Relaxed structures from a DFT study of the aqueous equilibrium [Sr(H2O)9]²⁺ + NO3⁻ ⇌ [Sr(NO3)(H2O)8]⁺ + H2O; ligand, in any protonation state: nitrate

They can include metastable forms and fragments. Learned potentials proposed many of the starting structures.

A dissolved species (14 H, 1 N, 10 O and 1 Sr atoms, charge +1, singlet), relaxed in B3LYP-D4 in a continuum of water:
26
pbc="F F F"
Sr 0.038 -0.013 0.032
O 1.054 1.388 -2.165
N 1.389 2.407 -1.512
O 1.223 2.396 -0.262
O 1.871 3.399 -2.077
O 2.51 -0.703 -0.603
O -1.822 1.357 -1.277
O 0.489 -2.529 0.782
O -2.197 -1.079 0.901
O -1.166 1.696 1.677
O -0.428 -1.534 -2.058
O 1.345 0.053 2.305
H -1.459 1.414 2.556
H -3.061 -0.65 0.802
H 0.964 0.431 3.112
H 3.076 -1.203 0.004
H 0.176 -2.847 1.643
H -0.226 -1.189 -2.942
H -1.967 1.17 -2.217
H -0.732 2.551 1.824
H -1.282 -1.983 -2.157
H 1.929 -0.659 2.609
H 0.256 -3.235 0.159
H 3.102 -0.069 -1.034
H -2.373 -2.027 0.798
H -2.71 1.458 -0.903

A dissolved species (12 H, 1 N, 9 O and 1 Sr atoms, charge +1, singlet), relaxed in B3LYP-D4 in a continuum of water:
23
pbc="F F F"
Sr -0.079 -0.048 0.083
O 0.309 1.148 -2.326
N 0.958 2.133 -1.888
O 1.144 2.212 -0.641
O 1.401 2.998 -2.651
O -2.396 1.027 -0.397
O -0.716 -2.04 1.585
O -1.225 -1.653 -1.615
O -0.923 1.223 2.181
O 1.889 0.111 1.808
O 1.904 -1.395 -0.912
H -2.649 1.891 -0.038
H -2.809 0.986 -1.273
H -0.915 -2.939 1.282
H -1.197 -1.941 2.422
H -1.284 -2.612 -1.478
H -1.071 -1.547 -2.567
H -0.326 1.536 2.878
H -1.706 1.792 2.236
H 2.281 -0.694 2.18
H 2.643 0.695 1.632
H 2.823 -1.213 -0.661
H 1.945 -1.672 -1.84

A dissolved species (10 H, 1 N, 8 O and 1 Sr atoms, charge +1, singlet), relaxed in B3LYP-D4 in a continuum of water:
20
pbc="F F F"
Sr 0.023 0.056 -0.049
O -1.255 -1.189 1.931
N -0.387 -2.079 2.149
O 0.655 -2.069 1.437
O -0.551 -2.928 3.028
O 2.313 -0.682 -0.882
O 0.354 1.835 -1.856
O -2.194 1.286 0.191
O -1.057 -1.491 -1.765
O 1.118 1.586 1.667
H 2.852 -0.294 -1.589
H 0.742 2.717 -1.745
H -2.519 2.041 -0.325
H 0.649 2.149 2.302
H -0.645 -2.285 -2.141
H -2.011 -1.619 -1.882
H -0.026 1.832 -2.748
H -2.918 1.052 0.793
H 2.836 -1.419 -0.531
H 2.019 1.5 2.016

A dissolved species (16 H, 1 N, 11 O and 1 Sr atoms, charge +1, singlet), relaxed in B3LYP-D4 in a continuum of water:
29
pbc="F F F"
Sr 0.243 -0.307 -0.01
O -1.376 2.148 -0.523
N -1.986 2.909 0.265
O -2.721 3.809 -0.166
O -1.845 2.747 1.51
O -0.933 -2.697 0.146
O -1.814 -0.405 -1.671
O -1.738 -0.103 1.731
O 1.191 -1.77 -1.982
O 1.224 -1.718 1.976
O 2.904 -0.128 0.122
O 0.815 1.711 1.591
O 1.075 1.462 -1.802
H -0.414 -3.502 0.298
H -1.563 -2.937 -0.551
H -1.726 -0.747 -2.574
H -2.137 0.506 -1.773
H -1.954 0.845 1.831
H -2.583 -0.54 1.547
H 0.881 -2.681 -2.104
H 2.145 -1.805 -2.153
H 0.647 -2.103 2.654
H 2.001 -1.399 2.459
H 3.455 -0.92 0.03
H 3.301 0.52 -0.481
H -0.021 2.18 1.784
H 1.24 1.572 2.45
H 1.284 1.192 -2.709
H 0.405 2.159 -1.895

A dissolved species (16 H, 1 N, 11 O and 1 Sr atoms, charge +1, singlet), relaxed in B3LYP-D4 in a continuum of water:
29
pbc="F F F"
Sr -0.218 -0.085 -0.122
O 1.966 -0.163 1.539
N 2.972 0.571 1.692
O 3.718 0.417 2.67
O 3.22 1.468 0.84
O 0.594 2.43 0.167
O -2.276 1.645 -0.185
O 0.422 -2.203 -1.617
O -0.884 0.436 -2.623
O -1.065 0.495 2.317
O 2.06 0.296 -1.489
O 0.003 -2.222 1.501
O -2.423 -1.518 -0.291
H 1.536 2.392 0.421
H 0.17 2.983 0.84
H -3.15 1.306 -0.434
H -2.182 2.471 -0.684
H 1.359 -2.247 -1.861
H 0.199 -3.1 -1.324
H -0.726 -0.239 -3.301
H -1.759 0.798 -2.827
H -1.149 -0.215 2.972
H -1.898 0.988 2.372
H 2.638 0.793 -0.875
H 2.021 0.835 -2.293
H 0.849 -2.15 1.972
H 0.026 -3.097 1.086
H -3.094 -1.341 -0.968
H -2.929 -1.746 0.505

A dissolved species (14 H, 1 N, 10 O and 1 Sr atoms, charge +1, singlet), relaxed in B3LYP-D4 in a continuum of water:
26
pbc="F F F"
Sr 0.102 -0.184 0.138
O -0.323 2.87 -2.271
N -1.213 2.006 -2.461
O -1.072 0.849 -1.987
O -2.228 2.287 -3.117
O -2.325 -0.693 0.958
O -0.53 -2.035 -1.606
O 2.347 -1.276 -0.633
O 0.165 -2.378 1.547
O 1.591 0.324 2.215
O -1.052 2.011 1.012
O 1.603 1.84 -0.586
H 1.048 2.298 -1.259
H -2.726 -1.571 0.863
H -3.048 -0.068 0.793
H -1.192 -1.849 -2.289
H -0.704 -2.948 -1.328
H 2.372 -2.182 -0.98
H 3.163 -1.181 -0.119
H -0.576 -2.827 1.983
H 0.95 -2.899 1.771
H 1.495 -0.144 3.059
H 1.852 1.227 2.454
H -1.604 2.013 1.808
H -0.547 2.838 1.054
H 2.452 1.672 -1.02

A dissolved species (12 H, 1 N, 9 O and 1 Sr atoms, charge +1, singlet), relaxed in B3LYP-D4 in a continuum of water:
23
pbc="F F F"
Sr -0.245 -0.067 0.042
O 2.215 -0.493 0.796
N 3.364 -0.31 0.312
O 4.328 -0.114 1.067
O 3.525 -0.335 -0.931
O -2.355 0.517 1.406
O -1.335 1.647 -1.532
O -0.265 -1.763 1.97
O -1.947 -1.591 -1.141
O 1.045 -0.823 -2.044
O 0.721 2.19 0.79
H -2.466 0.356 2.356
H 0.231 3.02 0.896
H -1.205 2.608 -1.54
H -1.03 -2.281 2.262
H 0.903 -0.483 -2.94
H 1.507 2.281 1.352
H -1.715 -2.286 -1.777
H -2.945 1.259 1.202
H -2.804 -1.858 -0.772
H 1.997 -0.676 -1.84
H -2.036 1.475 -2.179
H 0.513 -2.272 2.246

A dissolved species (10 H, 1 N, 8 O and 1 Sr atoms, charge +1, singlet), relaxed in B3LYP-D4 in a continuum of water:
20
pbc="F F F"
Sr 0.012 0.071 0.411
O -0.469 -0.89 -3.297
N 0.744 -0.789 -3.004
O 1.082 -0.533 -1.813
O 1.618 -0.939 -3.868
O 2.395 0.112 1.275
O -2 -0.531 -1.021
O -0.105 2.499 -0.33
O -0.166 -2.303 1.289
O -1.152 0.955 2.476
H -1.642 -0.664 -1.928
H 3.198 -0.104 0.777
H 2.698 0.353 2.165
H -2.813 -0.012 -1.123
H -0.006 3.286 0.229
H -0.01 2.816 -1.242
H -0.918 -2.904 1.167
H 0.408 -2.735 1.94
H -1.398 0.455 3.27
H -1.476 1.857 2.627

A dissolved species with 12 outer waters (38 H, 1 N, 22 O and 1 Sr atoms, charge +1, singlet), relaxed in B3LYP-D4 in a continuum of water:
62
pbc="F F F"
Sr -0.21 0.345 -0.112
O 0.416 1.787 -2.314
N 1.162 2.67 -1.797
O 1.238 2.705 -0.549
O 1.785 3.464 -2.51
O 2.283 -0.207 -0.872
O -2.344 0.946 -1.561
O 0.544 -1.97 1.128
O -2.145 -0.781 1.382
O -1.719 2.181 1.186
O -0.628 -1.731 -1.757
O 1.052 1.085 2.116
H -1.588 2.06 2.139
H -3 -0.327 1.234
H 0.733 0.463 2.808
H 2.543 -1.117 -0.604
H 0.528 -1.813 2.093
H -1.164 -1.457 -2.539
H -2.418 0.446 -2.399
H -1.479 3.131 1.029
H -1.16 -2.389 -1.262
H 2.019 0.93 1.996
H 1.418 -2.346 0.892
H 2.438 -0.202 -1.848
H -2.273 -1.71 1.103
H -3.195 0.861 -1.096
O -0.807 -1.445 6.187
H -1.477 -0.874 6.596
H -1.144 -2.346 6.323
O -1.908 -0.568 -3.878
H -1.142 -0.159 -4.35
H -2.454 -0.993 -4.556
O -0.292 -0.849 3.539
H -0.525 -1.063 4.471
H -1.128 -0.813 3.031
O 2.777 -2.859 -0.202
H 2.447 -3.146 -1.089
H 3.67 -3.221 -0.103
O 3.643 0.937 1.235
H 3.29 0.59 0.382
H 4.257 0.254 1.546
O -4.13 1.023 0.637
H -3.413 1.651 0.893
H -4.949 1.369 1.02
O 1.125 3.805 2.607
H 1.06 2.825 2.497
H 0.971 3.966 3.55
O -1.656 -3.318 0.285
H -0.783 -3.062 0.674
H -1.772 -4.262 0.462
O 1.572 -3.087 -2.628
H 0.722 -2.655 -2.349
H 1.321 -3.881 -3.123
O -0.824 4.733 0.927
H -0.1 4.52 1.568
H -1.38 5.386 1.378
O 2.637 -0.677 -3.585
H 2.32 -1.589 -3.407
H 1.913 -0.259 -4.098
O 0.409 0.624 -4.758
H 0.447 1.258 -4.005
H 0.469 1.16 -5.564

A dissolved species with 12 outer waters (40 H, 1 N, 23 O and 1 Sr atoms, charge +1, singlet), relaxed in B3LYP-D4 in a continuum of water:
65
pbc="F F F"
Sr 0.698 0.254 0.005
O 2.354 0.17 2.15
N 3.543 0.54 2.281
O 4.413 -0.29 2.633
O 3.864 1.727 2.066
O 1.587 2.723 0.688
O -1.164 2.095 -0.722
O 1.454 -1.851 -1.831
O 0.447 0.481 -2.706
O -0.78 0.779 2.163
O 3.173 0.57 -0.816
O 0.776 -2.15 1.257
O -1.487 -1.125 -0.651
H 2.477 2.532 1.047
H 1.077 3.018 1.482
H -1.562 1.834 -1.584
H -0.727 2.963 -0.892
H 2.39 -2.062 -1.616
H 0.935 -2.652 -1.62
H 0.718 -0.458 -2.771
H -0.495 0.537 -2.963
H -0.906 -0.036 2.702
H -1.685 1.038 1.89
H 3.627 -0.289 -0.941
H 3.186 1.021 -1.689
H 1.697 -2.416 1.483
H 0.435 -2.852 0.664
H -1.948 -0.792 -1.435
H -2.176 -1.169 0.057
O 0.193 3.19 3.001
H -0.216 2.304 2.852
H -0.545 3.817 2.977
O -4.481 0.515 -1.463
H -4.156 0.87 -0.61
H -4.635 -0.442 -1.288
O 2.7 1.963 -3.179
H 3.134 1.686 -4
H 1.829 1.5 -3.179
O -3.314 -1.239 1.402
H -2.666 -1.47 2.105
H -3.404 -0.265 1.421
O -4.844 -2.162 -0.717
H -4.3 -2.014 0.088
H -4.329 -2.781 -1.255
O 0.441 4.281 -1.216
H 1.037 3.857 -0.553
H 0.217 5.145 -0.84
O 3.458 -2.733 1.689
H 3.832 -1.959 2.168
H 3.795 -3.52 2.142
O -1.165 -1.759 3.104
H -0.401 -2.035 2.537
H -1.035 -2.168 3.972
O -3.215 1.562 0.915
H -3.652 2.33 1.313
H -2.505 1.919 0.317
O -0.423 -3.623 -0.787
H -0.976 -4.406 -0.919
H -1.017 -2.835 -0.832
O 4.036 -2.089 -0.912
H 4.813 -2.533 -1.283
H 3.936 -2.424 0.013
O -2.319 1.015 -3.011
H -3.165 0.806 -2.528
H -2.575 1.555 -3.774
